Relaxed crystal structures

Ge2SiO6 (Ibam), relaxed in r2SCAN+rVV10:
{"group": "Ibam", "cell": {"a": 5.023, "b": 11.136, "c": 9.361}, "sites": [["Ge", "8j", 0.1196, 0.1655, 0], ["Si", "4a", 0, 0, 0.25], ["O", "8j", 0.2223, 0.8039, 0], ["O", "16k", 0.1948, 0.0822, 0.1515]]}

GeMoO5 (P4/n), relaxed in r2SCAN+rVV10:
{"group": "P4/n", "origin": 2, "cell": {"a": 6.344, "c": 4.183}, "sites": [["Ge", "2b", 0.25, 0.75, 0.5], ["Mo", "2c", 0.25, 0.25, 0.1792], ["O", "2c", 0.25, 0.25, 0.7717], ["O", "8g", 0.3164, 0.535, 0.2622]]}

CrGeO5 (P4/n), relaxed in r2SCAN+rVV10:
{"group": "P4/n", "origin": 2, "cell": {"a": 5.96, "c": 4.467}, "sites": [["Ge", "2b", 0.25, 0.75, 0.5], ["Cr", "2c", 0.25, 0.25, 0.1825], ["O", "2c", 0.25, 0.25, 0.8337], ["O", "8g", 0.338, 0.5293, 0.2712]]}

Ge3Mo2O12 (C2/c), relaxed in r2SCAN+rVV10:
{"group": "C2/c", "cell": {"a": 26.869, "b": 5.475, "c": 4.815, "beta": 89.37}, "sites": [["Ge", "4e", 0, 0.1562, 0.25], ["Ge", "8f", 0.0783, 0.6584, 0.244], ["Mo", "8f", 0.1674, 0.1907, 0.2581], ["O", "8f", 0.0418, 0.3875, 0.4152], ["O", "8f", 0.0369, 0.1129, 0.92], ["O", "8f", 0.1159, 0.387, 0.0726], ["O", "8f", 0.1219, 0.1315, 0.5822], ["O", "8f", 0.2065, 0.3968, 0.3856], ["O", "8f", 0.1979, 0.0963, 0.9403]]}

Cr2Ge3O12 (C2/c), relaxed in r2SCAN+rVV10:
{"group": "C2/c", "cell": {"a": 26.168, "b": 5.397, "c": 4.699, "beta": 89.92}, "sites": [["Ge", "4e", 0, 0.1617, 0.25], ["Ge", "8f", 0.0821, 0.6643, 0.2481], ["Cr", "8f", 0.1689, 0.1805, 0.2499], ["O", "8f", 0.0439, 0.3915, 0.4188], ["O", "8f", 0.0381, 0.1113, 0.9217], ["O", "8f", 0.1205, 0.3793, 0.0852], ["O", "8f", 0.126, 0.1248, 0.5788], ["O", "8f", 0.2056, 0.3743, 0.3804], ["O", "8f", 0.1995, 0.0985, 0.9515]]}

Cr2Ge3O12 (P21/c), relaxed in r2SCAN+rVV10:
{"group": "P2_1/c", "cell": {"a": 14.344, "b": 4.43, "c": 5.229, "beta": 84.59}, "sites": [["Ge", "2a", 0, 0, 0], ["Ge", "4e", 0.1678, 0.0067, 0.655], ["Cr", "4e", 0.3449, -0.0137, 0.2808], ["O", "4e", 0.0503, 0.3077, 0.1988], ["O", "4e", 0.1177, 0.691, 0.4564], ["O", "4e", 0.2192, 0.311, 0.8568], ["O", "4e", 0.2846, 0.6999, 0.1138], ["O", "4e", 0.3755, 0.2907, 0.5402], ["O", "4e", 0.438, 0.818, 0.3237]]}

Ge3Mo2O12 (P21/c), relaxed in r2SCAN+rVV10:
{"group": "P2_1/c", "cell": {"a": 14.748, "b": 4.512, "c": 5.348, "beta": 84.15}, "sites": [["Ge", "2a", 0, 0, 0], ["Ge", "4e", 0.161, 0.0113, 0.6553], ["Mo", "4e", 0.3432, -0.0169, 0.2896], ["O", "4e", 0.0481, 0.306, 0.2023], ["O", "4e", 0.1133, 0.6924, 0.4532], ["O", "4e", 0.2121, 0.3028, 0.8642], ["O", "4e", 0.2742, 0.6965, 0.1183], ["O", "4e", 0.376, 0.2754, 0.5337], ["O", "4e", 0.4363, 0.7787, 0.322]]}

GeV2O7 (C2/m), relaxed in r2SCAN+rVV10:
{"group": "C2/m", "cell": {"a": 23.86, "b": 6.296, "c": 2.861, "beta": 96.16}, "sites": [["Ge", "2a", 0, 0, 0], ["Ge", "2d", 0, 0.5, 0.5], ["V", "4i", 0.1421, 0, 0.6873], ["V", "4i", 0.1374, 0.5, 0.2445], ["O", "4i", 0.0517, 0, 0.549], ["O", "4g", 0, 0.3096, 0], ["O", "4i", 0.0809, 0.5, 0.5765], ["O", "8j", 0.1333, 0.2028, 0.1433], ["O", "4i", 0.1848, 0.5, 0.7086], ["O", "4i", 0.2083, 0, 0.7055]]}

Ge3Mo2O12 (P2/m), relaxed in r2SCAN+rVV10:
{"group": "P2/m", "cell": {"a": 4.482, "b": 2.902, "c": 13.879, "beta": 91.7}, "sites": [["Ge", "1a", 0, 0, 0], ["Ge", "2n", 0.4904, 0.5, 0.8442], ["Mo", "2m", 0.0237, 0, 0.337], ["O", "2m", 0.2294, 0, 0.5764], ["O", "2m", 0.2932, 0, 0.9043], ["O", "2m", 0.3385, 0, 0.2185], ["O", "2n", 0.1712, 0.5, 0.7432], ["O", "2n", 0.1982, 0.5, 0.0612], ["O", "2n", 0.2551, 0.5, 0.3798]]}

CrGeO5 (Pc), relaxed in r2SCAN+rVV10:
{"group": "Pc", "cell": {"a": 11.099, "b": 5.428, "c": 4.676, "beta": 97.42}, "sites": [["Ge", "2a", 0.0974, 0.6659, 0.2812], ["Ge", "2a", 0.9029, 0.1659, 0.2217], ["Cr", "2a", 0.304, 0.181, 0.3473], ["Cr", "2a", 0.6962, 0.6816, 0.1614], ["O", "2a", 0.0065, 0.394, 0.4251], ["O", "2a", 0.1886, 0.3786, 0.1463], ["O", "2a", 0.2019, 0.1251, 0.6432], ["O", "2a", 0.3907, 0.3746, 0.505], ["O", "2a", 0.377, 0.0977, 0.0708], ["O", "2a", 0.9937, 0.894, 0.4211], ["O", "2a", 0.8114, 0.8789, 0.0308], ["O", "2a", 0.7982, 0.6254, 0.5194], ["O", "2a", 0.6085, 0.8736, 0.2653], ["O", "2a", 0.6236, 0.5975, 0.8401]]}

Cr2Ge3O12 (I-4), relaxed in r2SCAN+rVV10:
{"group": "I-4", "cell": {"a": 4.826, "c": 22.822}, "sites": [["Ge", "2a", 0, 0, 0], ["Ge", "4f", 0, 0.5, 0.0849], ["Cr", "4e", 0, 0, 0.671], ["O", "8g", 0.1667, 0.2506, 0.0423], ["O", "8g", 0.2574, 0.6674, 0.126], ["O", "8g", 0.6513, 0.7196, 0.2096]]}

Cr2Ge3O12 (P21/c), relaxed in r2SCAN+rVV10:
{"group": "P2_1/c", "cell": {"a": 14.528, "b": 4.306, "c": 5.312, "beta": 99.89}, "sites": [["Ge", "2a", 0, 0, 0], ["Ge", "4e", 0.1678, 0.0061, 0.7761], ["Cr", "4e", 0.344, 0.9901, 0.1919], ["O", "4e", 0.0548, 0.2826, 0.258], ["O", "4e", 0.1125, 0.7288, 0.5231], ["O", "4e", 0.2239, 0.2694, 0.5713], ["O", "4e", 0.2792, 0.729, 0.3622], ["O", "4e", 0.3794, 0.2653, 0.9221], ["O", "4e", 0.4332, 0.7917, 0.1801]]}
